Relaxed structures from a DFT study of these cases:
- Ge2H6 adsorbed on Ge(100)-(2×1), with one H on each dimer atom
- the reaction Ge-H* + Ge2H6 → Ge-GeH2(GeH3)* + H2 on Ge(100)-(2×1), with one H on each dimer atom
- the reaction Ge2H6 → GeH2(GeH3)* + H* on Ge(100)-(2×1), with one H on each dimer atom
- the reaction Ge-H* + Ge2H6 → Ge-GeH3* + GeH4 on Ge(100)-(2×1), with one H on each dimer atom
- the reaction Ge2H6 → GeH3* + GeH3* on Ge(100)-(2×1), with one H on each dimer atom

They can include metastable forms and reference structures, such as a clean host or a free molecule. Learned potentials proposed many of the starting structures, and made any amorphous part.

A slab (Ge58H30), relaxed in r2SCAN+rVV10 with the first 32 atoms held:
88
Lattice="11.3135 0 0 0 11.3135 0 0 0 30" pbc="T T F"
H 3.677 0.848 6.007
H 9.331 0.846 6
H 4.808 1.98 6.007
H 10.467 1.982 6
H 0.846 3.674 6
H 6.505 3.677 6.007
H 1.982 4.811 6
H 7.637 4.808 6.007
H 3.674 6.503 6
H 9.334 6.505 6.007
H 4.811 7.639 6
H 10.465 7.637 6.007
H 0.848 9.334 6.007
H 6.503 9.331 6
H 1.98 10.465 6.007
H 7.639 10.467 6
Ge 2.828 0 6.937
Ge 8.485 0 6.937
Ge 0 2.828 6.937
Ge 5.657 2.828 6.937
Ge 2.828 5.657 6.937
Ge 8.485 5.657 6.937
Ge 0 8.485 6.937
Ge 5.657 8.485 6.937
Ge 1.414 1.414 8.352
Ge 7.071 1.414 8.352
Ge 4.243 4.243 8.352
Ge 9.899 4.243 8.352
Ge 1.414 7.071 8.352
Ge 7.071 7.071 8.352
Ge 4.243 9.899 8.352
Ge 9.899 9.899 8.352
Ge 11.292 0.023 9.757
Ge 8.508 2.807 9.757
Ge 2.806 2.851 9.759
Ge 0.022 5.635 9.76
Ge 5.633 5.679 9.757
Ge 2.85 8.462 9.757
Ge 8.463 8.507 9.759
Ge 5.679 11.292 9.758
Ge 4.242 1.414 11.085
Ge 7.071 4.242 11.08
Ge 9.899 7.071 11.086
Ge 1.414 9.899 11.08
Ge 9.905 1.42 11.252
Ge 1.414 4.243 11.257
Ge 4.237 7.065 11.252
Ge 7.071 9.899 11.253
Ge 5.658 2.83 12.444
Ge 8.483 5.654 12.444
Ge 0.003 8.487 12.444
Ge 2.826 11.312 12.444
Ge 8.491 0.006 12.704
Ge 0.003 2.831 12.723
Ge 2.825 5.653 12.723
Ge 5.651 8.479 12.704
Ge 1.499 1.328 14.009
Ge 6.999 1.499 13.993
Ge 4.329 4.158 14.01
Ge 9.814 4.328 14.009
Ge 7.143 6.986 13.993
Ge 1.33 7.157 14.01
Ge 9.984 9.827 13.993
Ge 4.158 9.971 13.993
Ge 5.148 0.509 15.242
Ge 3.389 2.267 15.246
Ge 10.753 6.218 15.246
Ge 8.994 7.976 15.241
Ge 7.953 3.359 15.266
Ge 6.189 5.126 15.267
Ge 2.298 9.018 15.267
Ge 0.531 10.781 15.266
H 0.189 3.01 16.523
H 2.642 5.474 16.532
H 5.519 0.138 16.688
H 3.053 2.603 16.71
H 8.331 2.975 16.707
H 5.813 5.509 16.709
H 11.089 5.882 16.71
H 8.624 8.347 16.687
H 2.681 8.641 16.708
H 0.146 11.158 16.707
Ge 0.558 3.389 17.958
Ge 2.265 5.092 17.964
H 1.047 2.13 18.669
H 10.609 3.887 18.656
H 3.524 4.594 18.667
H 1.771 6.349 18.675

A slab (Ge58H30), relaxed in r2SCAN+rVV10 with the first 32 atoms held:
88
Lattice="11.3135 0 0 0 11.3135 0 0 0 30" pbc="T T F"
H 3.677 0.848 6.007
H 9.331 0.846 6
H 4.808 1.98 6.007
H 10.467 1.982 6
H 0.846 3.674 6
H 6.505 3.677 6.007
H 1.982 4.811 6
H 7.637 4.808 6.007
H 3.674 6.503 6
H 9.334 6.505 6.007
H 4.811 7.639 6
H 10.465 7.637 6.007
H 0.848 9.334 6.007
H 6.503 9.331 6
H 1.98 10.465 6.007
H 7.639 10.467 6
Ge 2.828 0 6.937
Ge 8.485 0 6.937
Ge 0 2.828 6.937
Ge 5.657 2.828 6.937
Ge 2.828 5.657 6.937
Ge 8.485 5.657 6.937
Ge 0 8.485 6.937
Ge 5.657 8.485 6.937
Ge 1.414 1.414 8.352
Ge 7.071 1.414 8.352
Ge 4.243 4.243 8.352
Ge 9.899 4.243 8.352
Ge 1.414 7.071 8.352
Ge 7.071 7.071 8.352
Ge 4.243 9.899 8.352
Ge 9.899 9.899 8.352
Ge 11.291 0.023 9.759
Ge 2.806 2.85 9.758
Ge 8.509 2.806 9.757
Ge 0.022 5.632 9.757
Ge 5.635 5.68 9.759
Ge 2.851 8.465 9.758
Ge 8.462 8.507 9.758
Ge 5.677 11.291 9.758
Ge 4.241 1.413 11.084
Ge 7.075 4.243 11.081
Ge 9.899 7.067 11.08
Ge 1.416 9.901 11.085
Ge 9.9 1.416 11.256
Ge 1.411 4.239 11.254
Ge 4.242 7.074 11.253
Ge 7.069 9.901 11.253
Ge 5.662 2.826 12.438
Ge 8.486 5.656 12.446
Ge 0.002 8.479 12.437
Ge 2.825 0.003 12.453
Ge 8.484 0.002 12.712
Ge 11.311 2.828 12.722
Ge 2.826 5.657 12.706
Ge 5.656 8.489 12.714
Ge 1.493 1.332 14.018
Ge 6.988 1.498 14.005
Ge 4.328 4.163 13.983
Ge 9.815 4.327 14.011
Ge 7.153 6.991 14
Ge 1.331 7.151 13.999
Ge 9.98 9.81 13.987
Ge 4.16 9.985 14.007
Ge 5.125 0.536 15.266
Ge 3.368 2.309 15.251
Ge 7.944 3.368 15.262
Ge 6.18 5.13 15.253
Ge 10.782 6.191 15.264
Ge 9.017 7.956 15.257
Ge 2.299 9.01 15.26
Ge 0.527 10.763 15.251
H 0.114 2.752 16.581
H 5.499 0.166 16.712
H 3.015 2.735 16.685
H 8.307 3 16.71
H 5.794 5.504 16.695
H 11.162 5.822 16.708
H 8.642 8.341 16.699
H 2.67 8.633 16.704
H 0.116 11.099 16.694
H 2.428 0.318 18.061
Ge 11.221 2.43 18.061
H 10.001 1.524 18.186
H 10.929 3.735 18.797
Ge 1.832 1.348 19.016
H 2.913 2.367 19.358
H 1.418 0.632 20.299

A slab (Ge58H30), relaxed in r2SCAN+rVV10 with the first 32 atoms held:
88
Lattice="11.3135 0 0 0 11.3135 0 0 0 30" pbc="T T F"
H 3.677 0.848 6.007
H 9.331 0.846 6
H 4.808 1.98 6.007
H 10.467 1.982 6
H 0.846 3.674 6
H 6.505 3.677 6.007
H 1.982 4.811 6
H 7.637 4.808 6.007
H 3.674 6.503 6
H 9.334 6.505 6.007
H 4.811 7.639 6
H 10.465 7.637 6.007
H 0.848 9.334 6.007
H 6.503 9.331 6
H 1.98 10.465 6.007
H 7.639 10.467 6
Ge 2.828 0 6.937
Ge 8.485 0 6.937
Ge 0 2.828 6.937
Ge 5.657 2.828 6.937
Ge 2.828 5.657 6.937
Ge 8.485 5.657 6.937
Ge 0 8.485 6.937
Ge 5.657 8.485 6.937
Ge 1.414 1.414 8.352
Ge 7.071 1.414 8.352
Ge 4.243 4.243 8.352
Ge 9.899 4.243 8.352
Ge 1.414 7.071 8.352
Ge 7.071 7.071 8.352
Ge 4.243 9.899 8.352
Ge 9.899 9.899 8.352
Ge 11.291 0.021 9.759
Ge 8.507 2.803 9.756
Ge 2.806 2.852 9.758
Ge 0.022 5.638 9.758
Ge 5.634 5.679 9.758
Ge 2.848 8.463 9.758
Ge 8.463 8.508 9.759
Ge 5.682 11.291 9.757
Ge 4.247 1.415 11.079
Ge 7.07 4.238 11.078
Ge 9.901 7.074 11.086
Ge 1.412 9.898 11.086
Ge 9.897 1.411 11.255
Ge 1.414 4.246 11.252
Ge 4.239 7.072 11.253
Ge 7.073 9.901 11.256
Ge 5.658 2.827 12.446
Ge 8.486 5.649 12.434
Ge 2.836 11.311 12.436
Ge 11.309 8.49 12.457
Ge 8.484 0 12.724
Ge 11.312 2.83 12.705
Ge 2.826 5.66 12.716
Ge 5.654 8.487 12.708
Ge 1.503 1.336 13.979
Ge 6.987 1.498 14.01
Ge 4.325 4.162 14
Ge 9.816 4.323 13.999
Ge 7.149 6.98 13.98
Ge 1.33 7.157 14.011
Ge 9.978 9.82 14.025
Ge 4.162 9.983 14.003
Ge 9.003 7.934 15.25
Ge 5.119 0.537 15.263
Ge 3.354 2.299 15.253
Ge 7.953 3.364 15.262
Ge 6.188 5.129 15.255
Ge 10.779 6.183 15.263
Ge 2.299 9.023 15.267
Ge 0.546 10.798 15.251
H 8.673 11.218 16.596
H 5.486 0.166 16.709
H 2.965 2.673 16.694
H 8.333 2.993 16.706
H 5.814 5.517 16.696
H 11.148 5.803 16.707
H 8.573 8.265 16.689
H 2.677 8.653 16.712
H 0.203 11.236 16.685
H 11.005 8.721 17.776
Ge 8.557 10.906 18.087
H 7.254 10.148 18.315
H 8.485 0.915 18.846
Ge 10.419 9.599 18.878
H 0.215 10.503 19.406
H 9.951 8.69 20.012

A slab (Ge58H30), relaxed in r2SCAN+rVV10 with the first 32 atoms held:
88
Lattice="11.3135 0 0 0 11.3135 0 0 0 30" pbc="T T F"
H 3.677 0.848 6.007
H 9.331 0.846 6
H 4.808 1.98 6.007
H 10.467 1.982 6
H 0.846 3.674 6
H 6.505 3.677 6.007
H 1.982 4.811 6
H 7.637 4.808 6.007
H 3.674 6.503 6
H 9.334 6.505 6.007
H 4.811 7.639 6
H 10.465 7.637 6.007
H 0.848 9.334 6.007
H 6.503 9.331 6
H 1.98 10.465 6.007
H 7.639 10.467 6
Ge 2.828 0 6.937
Ge 8.485 0 6.937
Ge 0 2.828 6.937
Ge 5.657 2.828 6.937
Ge 2.828 5.657 6.937
Ge 8.485 5.657 6.937
Ge 0 8.485 6.937
Ge 5.657 8.485 6.937
Ge 1.414 1.414 8.352
Ge 7.071 1.414 8.352
Ge 4.243 4.243 8.352
Ge 9.899 4.243 8.352
Ge 1.414 7.071 8.352
Ge 7.071 7.071 8.352
Ge 4.243 9.899 8.352
Ge 9.899 9.899 8.352
Ge 11.291 0.021 9.758
Ge 8.507 2.804 9.757
Ge 2.807 2.851 9.758
Ge 0.022 5.636 9.758
Ge 5.634 5.679 9.758
Ge 2.85 8.463 9.757
Ge 8.463 8.508 9.759
Ge 5.681 11.291 9.757
Ge 4.246 1.415 11.082
Ge 7.07 4.239 11.081
Ge 9.901 7.072 11.084
Ge 1.413 9.898 11.084
Ge 9.896 1.411 11.254
Ge 1.414 4.245 11.252
Ge 4.242 7.073 11.253
Ge 7.072 9.9 11.256
Ge 5.658 2.828 12.447
Ge 8.486 5.652 12.438
Ge 2.833 11.311 12.439
Ge 11.312 8.488 12.45
Ge 8.483 0 12.722
Ge 11.311 2.828 12.705
Ge 2.829 5.66 12.712
Ge 5.656 8.487 12.713
Ge 1.498 1.334 13.984
Ge 6.986 1.498 14.012
Ge 4.324 4.163 14
Ge 9.816 4.321 13.997
Ge 7.152 6.983 13.992
Ge 1.334 7.155 14.004
Ge 9.979 9.816 14.015
Ge 4.16 9.983 14.005
Ge 5.114 0.541 15.262
Ge 3.349 2.303 15.253
Ge 7.955 3.363 15.263
Ge 6.188 5.127 15.26
Ge 10.787 6.179 15.256
Ge 9.018 7.935 15.252
Ge 2.297 9.019 15.266
Ge 0.539 10.791 15.251
H 8.58 11.256 16.553
H 5.472 0.173 16.711
H 2.963 2.674 16.696
H 8.337 2.992 16.706
H 5.812 5.512 16.701
H 11.159 5.799 16.7
H 8.622 8.274 16.698
H 2.672 8.645 16.71
H 0.182 11.212 16.687
Ge 8.326 10.937 18.026
H 7.144 9.979 18.11
H 10.893 8.885 18.204
H 7.944 0.92 18.737
Ge 10.256 9.961 19.078
H 11.305 11.026 19.375
H 9.831 9.321 20.397

A slab (Ge58H30), relaxed in r2SCAN+rVV10 with the first 32 atoms held:
88
Lattice="11.3135 0 0 0 11.3135 0 0 0 30" pbc="T T F"
H 3.677 0.848 6.007
H 9.331 0.846 6
H 4.808 1.98 6.007
H 10.467 1.982 6
H 0.846 3.674 6
H 6.505 3.677 6.007
H 1.982 4.811 6
H 7.637 4.808 6.007
H 3.674 6.503 6
H 9.334 6.505 6.007
H 4.811 7.639 6
H 10.465 7.637 6.007
H 0.848 9.334 6.007
H 6.503 9.331 6
H 1.98 10.465 6.007
H 7.639 10.467 6
Ge 2.828 0 6.937
Ge 8.485 0 6.937
Ge 0 2.828 6.937
Ge 5.657 2.828 6.937
Ge 2.828 5.657 6.937
Ge 8.485 5.657 6.937
Ge 0 8.485 6.937
Ge 5.657 8.485 6.937
Ge 1.414 1.414 8.352
Ge 7.071 1.414 8.352
Ge 4.243 4.243 8.352
Ge 9.899 4.243 8.352
Ge 1.414 7.071 8.352
Ge 7.071 7.071 8.352
Ge 4.243 9.899 8.352
Ge 9.899 9.899 8.352
Ge 11.291 0.022 9.757
Ge 8.507 2.808 9.758
Ge 2.806 2.851 9.757
Ge 0.021 5.635 9.758
Ge 5.635 5.68 9.758
Ge 2.852 8.463 9.758
Ge 8.463 8.506 9.759
Ge 5.679 11.289 9.757
Ge 4.242 1.412 11.08
Ge 7.072 4.245 11.084
Ge 9.898 7.07 11.086
Ge 1.416 9.9 11.081
Ge 9.899 1.415 11.252
Ge 1.414 4.244 11.253
Ge 4.244 7.072 11.255
Ge 7.069 9.896 11.255
Ge 2.828 -0.001 12.444
Ge 5.657 2.826 12.437
Ge 0.004 8.484 12.441
Ge 8.481 5.661 12.451
Ge 0 2.83 12.712
Ge 2.829 5.658 12.712
Ge 5.657 8.483 12.722
Ge 8.485 11.312 12.708
Ge 1.496 1.333 13.999
Ge 6.99 1.495 13.994
Ge 4.325 4.157 13.992
Ge 9.817 4.326 14.002
Ge 7.152 6.989 14.019
Ge 1.334 7.155 14.003
Ge 9.984 9.817 13.993
Ge 4.157 9.981 14.005
Ge 5.124 0.536 15.25
Ge 3.359 2.299 15.256
Ge 7.956 3.353 15.257
Ge 6.186 5.111 15.259
Ge 10.785 6.188 15.261
Ge 9.026 7.959 15.261
Ge 2.291 9.023 15.263
Ge 0.526 10.786 15.256
H 5.67 8.49 16.59
H 5.506 0.168 16.692
H 2.987 2.677 16.7
H 8.33 2.972 16.7
H 5.791 5.456 16.704
H 11.163 5.813 16.704
H 8.676 8.358 16.704
H 2.658 8.653 16.71
H 0.144 11.163 16.698
Ge 5.704 8.208 18.093
H 6.879 7.277 18.377
H 4.416 7.486 18.476
H 7.146 11.034 18.863
H 4.702 11.098 19.266
Ge 5.951 10.23 19.363
H 6.185 9.879 20.829

A slab (Ge58H30), relaxed in r2SCAN+rVV10 with the first 32 atoms held:
88
Lattice="11.3135 0 0 0 11.3135 0 0 0 30" pbc="T T F"
H 3.677 0.848 6.007
H 9.331 0.846 6
H 4.808 1.98 6.007
H 10.467 1.982 6
H 0.846 3.674 6
H 6.505 3.677 6.007
H 1.982 4.811 6
H 7.637 4.808 6.007
H 3.674 6.503 6
H 9.334 6.505 6.007
H 4.811 7.639 6
H 10.465 7.637 6.007
H 0.848 9.334 6.007
H 6.503 9.331 6
H 1.98 10.465 6.007
H 7.639 10.467 6
Ge 2.828 0 6.937
Ge 8.485 0 6.937
Ge 0 2.828 6.937
Ge 5.657 2.828 6.937
Ge 2.828 5.657 6.937
Ge 8.485 5.657 6.937
Ge 0 8.485 6.937
Ge 5.657 8.485 6.937
Ge 1.414 1.414 8.352
Ge 7.071 1.414 8.352
Ge 4.243 4.243 8.352
Ge 9.899 4.243 8.352
Ge 1.414 7.071 8.352
Ge 7.071 7.071 8.352
Ge 4.243 9.899 8.352
Ge 9.899 9.899 8.352
Ge 11.291 0.022 9.758
Ge 8.507 2.807 9.758
Ge 2.807 2.852 9.756
Ge 0.023 5.635 9.757
Ge 5.635 5.679 9.76
Ge 2.851 8.463 9.76
Ge 8.462 8.507 9.757
Ge 5.678 11.29 9.757
Ge 4.242 1.414 11.08
Ge 7.071 4.242 11.086
Ge 9.899 7.071 11.08
Ge 1.414 9.899 11.085
Ge 9.899 1.414 11.253
Ge 1.42 4.248 11.252
Ge 4.243 7.071 11.258
Ge 7.065 9.894 11.253
Ge 2.831 0.002 12.444
Ge 5.654 2.827 12.444
Ge 8.486 5.659 12.444
Ge 11.312 8.483 12.444
Ge 0.005 2.834 12.703
Ge 2.831 5.66 12.723
Ge 5.653 8.482 12.723
Ge 8.479 11.309 12.704
Ge 1.498 1.343 13.993
Ge 6.986 1.487 13.994
Ge 4.327 4.156 14.01
Ge 9.827 4.327 13.993
Ge 7.157 6.986 14.01
Ge 1.328 7.157 14.01
Ge 9.971 9.815 13.993
Ge 4.157 9.986 14.01
Ge 7.976 3.338 15.242
Ge 6.216 5.096 15.247
Ge 2.267 9.047 15.247
Ge 0.508 10.806 15.242
Ge 5.126 0.533 15.268
Ge 3.358 2.297 15.268
Ge 10.781 6.187 15.267
Ge 9.018 7.954 15.267
H 3.013 5.842 16.515
H 5.465 8.308 16.54
H 5.507 0.159 16.711
H 2.976 2.67 16.71
H 8.346 2.967 16.689
H 5.88 5.431 16.711
H 11.157 5.804 16.708
H 8.643 8.337 16.709
H 2.603 8.713 16.711
H 0.138 11.176 16.688
Ge 3.378 6.216 17.952
Ge 5.089 7.915 17.97
H 2.113 6.713 18.647
H 3.864 4.954 18.661
H 6.347 7.407 18.668
H 4.6 9.168 18.691

A slab (Ge58H28), relaxed in r2SCAN+rVV10 with the first 32 atoms held:
86
Lattice="11.3135 0 0 0 11.3135 0 0 0 30" pbc="T T F"
H 3.677 0.848 6.007
H 9.331 0.846 6
H 4.808 1.98 6.007
H 10.467 1.982 6
H 0.846 3.674 6
H 6.505 3.677 6.007
H 1.982 4.811 6
H 7.637 4.808 6.007
H 3.674 6.503 6
H 9.334 6.505 6.007
H 4.811 7.639 6
H 10.465 7.637 6.007
H 0.848 9.334 6.007
H 6.503 9.331 6
H 1.98 10.465 6.007
H 7.639 10.467 6
Ge 2.828 0 6.937
Ge 8.485 0 6.937
Ge 0 2.828 6.937
Ge 5.657 2.828 6.937
Ge 2.828 5.657 6.937
Ge 8.485 5.657 6.937
Ge 0 8.485 6.937
Ge 5.657 8.485 6.937
Ge 1.414 1.414 8.352
Ge 7.071 1.414 8.352
Ge 4.243 4.243 8.352
Ge 9.899 4.243 8.352
Ge 1.414 7.071 8.352
Ge 7.071 7.071 8.352
Ge 4.243 9.899 8.352
Ge 9.899 9.899 8.352
Ge 11.29 0.022 9.759
Ge 8.508 2.804 9.757
Ge 2.807 2.851 9.758
Ge 0.022 5.635 9.756
Ge 5.635 5.679 9.758
Ge 2.849 8.463 9.758
Ge 8.463 8.509 9.758
Ge 5.679 11.292 9.757
Ge 4.244 1.415 11.083
Ge 7.07 4.238 11.081
Ge 9.9 7.071 11.081
Ge 1.412 9.898 11.085
Ge 9.898 1.415 11.256
Ge 1.413 4.242 11.253
Ge 4.241 7.071 11.253
Ge 7.073 9.904 11.254
Ge 2.829 0 12.442
Ge 5.659 2.827 12.449
Ge 8.488 5.653 12.437
Ge 11.311 8.483 12.448
Ge 8.485 0.003 12.721
Ge 11.312 2.83 12.715
Ge 2.825 5.656 12.713
Ge 5.658 8.488 12.706
Ge 1.498 1.331 13.999
Ge 6.991 1.501 14.015
Ge 4.324 4.162 14.001
Ge 9.815 4.33 14.005
Ge 7.161 6.993 13.983
Ge 1.329 7.153 14.005
Ge 9.979 9.812 14.007
Ge 4.163 9.981 13.997
Ge 5.121 0.53 15.261
Ge 3.359 2.298 15.261
Ge 7.946 3.377 15.265
Ge 6.184 5.142 15.252
Ge 10.774 6.196 15.267
Ge 8.999 7.962 15.287
Ge 2.303 9.015 15.257
Ge 0.539 10.777 15.255
H 8.535 0.349 16.572
H 5.485 0.144 16.706
H 2.98 2.673 16.704
H 8.322 3.023 16.715
H 5.807 5.52 16.695
H 11.149 5.818 16.711
H 2.681 8.642 16.701
H 0.182 11.154 16.702
Ge 8.221 8.574 17.506
H 6.732 8.22 17.584
Ge 8.498 10.932 17.914
H 8.942 7.758 18.58
H 9.806 11.202 18.649
H 7.342 0.177 18.738

A slab (Ge58H28), relaxed in r2SCAN+rVV10 with the first 32 atoms held:
86
Lattice="11.3135 0 0 0 11.3135 0 0 0 30" pbc="T T F"
H 3.677 0.848 6.007
H 9.331 0.846 6
H 4.808 1.98 6.007
H 10.467 1.982 6
H 0.846 3.674 6
H 6.505 3.677 6.007
H 1.982 4.811 6
H 7.637 4.808 6.007
H 3.674 6.503 6
H 9.334 6.505 6.007
H 4.811 7.639 6
H 10.465 7.637 6.007
H 0.848 9.334 6.007
H 6.503 9.331 6
H 1.98 10.465 6.007
H 7.639 10.467 6
Ge 2.828 0 6.937
Ge 8.485 0 6.937
Ge 0 2.828 6.937
Ge 5.657 2.828 6.937
Ge 2.828 5.657 6.937
Ge 8.485 5.657 6.937
Ge 0 8.485 6.937
Ge 5.657 8.485 6.937
Ge 1.414 1.414 8.352
Ge 7.071 1.414 8.352
Ge 4.243 4.243 8.352
Ge 9.899 4.243 8.352
Ge 1.414 7.071 8.352
Ge 7.071 7.071 8.352
Ge 4.243 9.899 8.352
Ge 9.899 9.899 8.352
Ge 11.29 0.022 9.759
Ge 8.507 2.805 9.757
Ge 2.807 2.851 9.758
Ge 0.022 5.635 9.757
Ge 5.635 5.679 9.759
Ge 2.85 8.463 9.758
Ge 8.463 8.508 9.759
Ge 5.679 11.292 9.757
Ge 4.244 1.415 11.084
Ge 7.071 4.24 11.083
Ge 9.9 7.071 11.082
Ge 1.412 9.898 11.084
Ge 9.898 1.414 11.256
Ge 1.412 4.242 11.253
Ge 4.242 7.071 11.253
Ge 7.073 9.904 11.255
Ge 2.828 0.001 12.442
Ge 5.659 2.827 12.449
Ge 8.487 5.655 12.441
Ge 11.312 8.482 12.448
Ge 8.485 0.002 12.722
Ge 11.311 2.829 12.715
Ge 2.826 5.656 12.713
Ge 5.658 8.487 12.708
Ge 1.497 1.331 13.999
Ge 6.99 1.5 14.016
Ge 4.324 4.162 14.002
Ge 9.815 4.328 14.006
Ge 7.16 6.995 13.99
Ge 1.331 7.152 14.005
Ge 9.979 9.811 14.007
Ge 4.162 9.981 13.997
Ge 5.119 0.531 15.26
Ge 3.357 2.298 15.261
Ge 7.946 3.376 15.267
Ge 6.184 5.14 15.255
Ge 10.777 6.194 15.266
Ge 9.003 7.961 15.291
Ge 2.303 9.014 15.257
Ge 0.538 10.777 15.255
H 8.51 0.333 16.533
H 5.48 0.143 16.706
H 2.979 2.673 16.705
H 8.322 3.021 16.716
H 5.805 5.515 16.698
H 11.153 5.816 16.71
H 2.681 8.641 16.701
H 0.18 11.152 16.703
Ge 8.283 8.572 17.531
H 6.819 8.153 17.686
Ge 8.486 10.946 17.891
H 9.093 7.807 18.579
H 9.781 11.273 18.626
H 7.309 0.175 18.696

A slab (Ge57H26), relaxed in r2SCAN+rVV10 with the first 32 atoms held:
83
Lattice="11.3135 0 0 0 11.3135 0 0 0 30" pbc="T T F"
H 3.677 0.848 6.007
H 9.331 0.846 6
H 4.808 1.98 6.007
H 10.467 1.982 6
H 0.846 3.674 6
H 6.505 3.677 6.007
H 1.982 4.811 6
H 7.637 4.808 6.007
H 3.674 6.503 6
H 9.334 6.505 6.007
H 4.811 7.639 6
H 10.465 7.637 6.007
H 0.848 9.334 6.007
H 6.503 9.331 6
H 1.98 10.465 6.007
H 7.639 10.467 6
Ge 2.828 0 6.937
Ge 8.485 0 6.937
Ge 0 2.828 6.937
Ge 5.657 2.828 6.937
Ge 2.828 5.657 6.937
Ge 8.485 5.657 6.937
Ge 0 8.485 6.937
Ge 5.657 8.485 6.937
Ge 1.414 1.414 8.352
Ge 7.071 1.414 8.352
Ge 4.243 4.243 8.352
Ge 9.899 4.243 8.352
Ge 1.414 7.071 8.352
Ge 7.071 7.071 8.352
Ge 4.243 9.899 8.352
Ge 9.899 9.899 8.352
Ge 11.29 0.022 9.757
Ge 8.507 2.807 9.758
Ge 2.807 2.85 9.757
Ge 0.022 5.635 9.759
Ge 5.634 5.68 9.758
Ge 2.85 8.463 9.758
Ge 8.463 8.507 9.758
Ge 5.679 11.291 9.759
Ge 4.242 1.414 11.083
Ge 7.071 4.244 11.082
Ge 9.899 7.071 11.084
Ge 1.413 9.899 11.082
Ge 9.899 1.414 11.253
Ge 1.415 4.242 11.254
Ge 4.243 7.071 11.254
Ge 7.071 9.898 11.254
Ge 2.826 0.001 12.443
Ge 5.656 2.831 12.443
Ge 8.484 5.657 12.445
Ge 0 8.485 12.445
Ge 8.485 -0.001 12.714
Ge 0 2.828 12.712
Ge 2.829 5.657 12.713
Ge 5.657 8.485 12.715
Ge 1.496 1.33 14.002
Ge 6.984 1.496 13.998
Ge 4.327 4.161 14.003
Ge 9.816 4.325 14
Ge 7.154 6.987 14.006
Ge 1.333 7.154 14.001
Ge 9.982 9.816 14.005
Ge 4.16 9.985 13.999
Ge 5.132 0.525 15.277
Ge 3.364 2.292 15.255
Ge 7.955 3.356 15.26
Ge 6.19 5.122 15.264
Ge 10.784 6.186 15.26
Ge 9.019 7.951 15.263
Ge 2.299 9.017 15.26
Ge 0.533 10.781 15.263
H 2.989 2.666 16.702
H 8.338 2.982 16.702
H 5.812 5.497 16.707
H 11.162 5.808 16.702
H 8.647 8.323 16.708
H 2.673 8.635 16.703
H 0.153 11.159 16.705
H 6.791 10.196 17.578
Ge 5.709 11.273 17.553
H 6.226 1.195 18.285
H 4.474 10.751 18.281

A slab (Ge58H30), relaxed in r2SCAN+rVV10 with the first 32 atoms held:
88
Lattice="11.3135 0 0 0 11.3135 0 0 0 30" pbc="T T F"
H 3.677 0.848 6.007
H 9.331 0.846 6
H 4.808 1.98 6.007
H 10.467 1.982 6
H 0.846 3.674 6
H 6.505 3.677 6.007
H 1.982 4.811 6
H 7.637 4.808 6.007
H 3.674 6.503 6
H 9.334 6.505 6.007
H 4.811 7.639 6
H 10.465 7.637 6.007
H 0.848 9.334 6.007
H 6.503 9.331 6
H 1.98 10.465 6.007
H 7.639 10.467 6
Ge 2.828 0 6.937
Ge 8.485 0 6.937
Ge 0 2.828 6.937
Ge 5.657 2.828 6.937
Ge 2.828 5.657 6.937
Ge 8.485 5.657 6.937
Ge 0 8.485 6.937
Ge 5.657 8.485 6.937
Ge 1.414 1.414 8.352
Ge 7.071 1.414 8.352
Ge 4.243 4.243 8.352
Ge 9.899 4.243 8.352
Ge 1.414 7.071 8.352
Ge 7.071 7.071 8.352
Ge 4.243 9.899 8.352
Ge 9.899 9.899 8.352
Ge 11.288 0.023 9.759
Ge 2.835 2.839 9.752
Ge 8.513 2.8 9.761
Ge 11.308 5.646 9.752
Ge 5.63 5.685 9.762
Ge 2.853 8.462 9.759
Ge 8.47 8.488 9.759
Ge 5.672 11.31 9.759
Ge 4.279 1.442 11.137
Ge 7.071 4.242 11.078
Ge 9.865 7.042 11.136
Ge 1.414 9.899 11.079
Ge 1.415 4.242 11.174
Ge 7.071 9.898 11.208
Ge 9.898 1.409 11.266
Ge 4.242 7.076 11.264
Ge 2.837 0.001 12.442
Ge 11.305 8.484 12.442
Ge 5.706 2.882 12.527
Ge 8.436 5.603 12.525
Ge 0.049 2.849 12.653
Ge 2.778 5.64 12.653
Ge 5.682 8.512 12.693
Ge 8.456 11.286 12.692
Ge 1.495 1.336 13.98
Ge 7.006 1.463 14.044
Ge 4.257 4.198 13.987
Ge 9.885 4.291 13.989
Ge 7.135 7.02 14.039
Ge 1.332 7.15 13.983
Ge 9.973 9.814 13.996
Ge 4.168 9.986 13.998
Ge 2.296 9.016 15.243
Ge 0.531 10.784 15.242
Ge 5.106 0.539 15.283
H 9.829 1.466 15.281
Ge 3.341 2.309 15.256
Ge 8.763 2.589 15.327
Ge 5.408 5.87 15.337
Ge 10.799 6.179 15.259
Ge 9.033 7.947 15.28
H 4.342 6.99 15.409
H 5.462 0.164 16.731
H 2.949 2.683 16.697
H 11.188 5.804 16.7
H 8.673 8.327 16.727
H 2.663 8.637 16.689
H 0.163 11.164 16.687
Ge 5.485 5.126 17.631
Ge 8.844 3.16 17.673
H 5.885 3.656 17.707
H 8.514 4.631 17.896
H 10.301 2.933 18.075
H 4.047 5.25 18.134
H 7.946 2.295 18.55
H 6.398 5.95 18.53
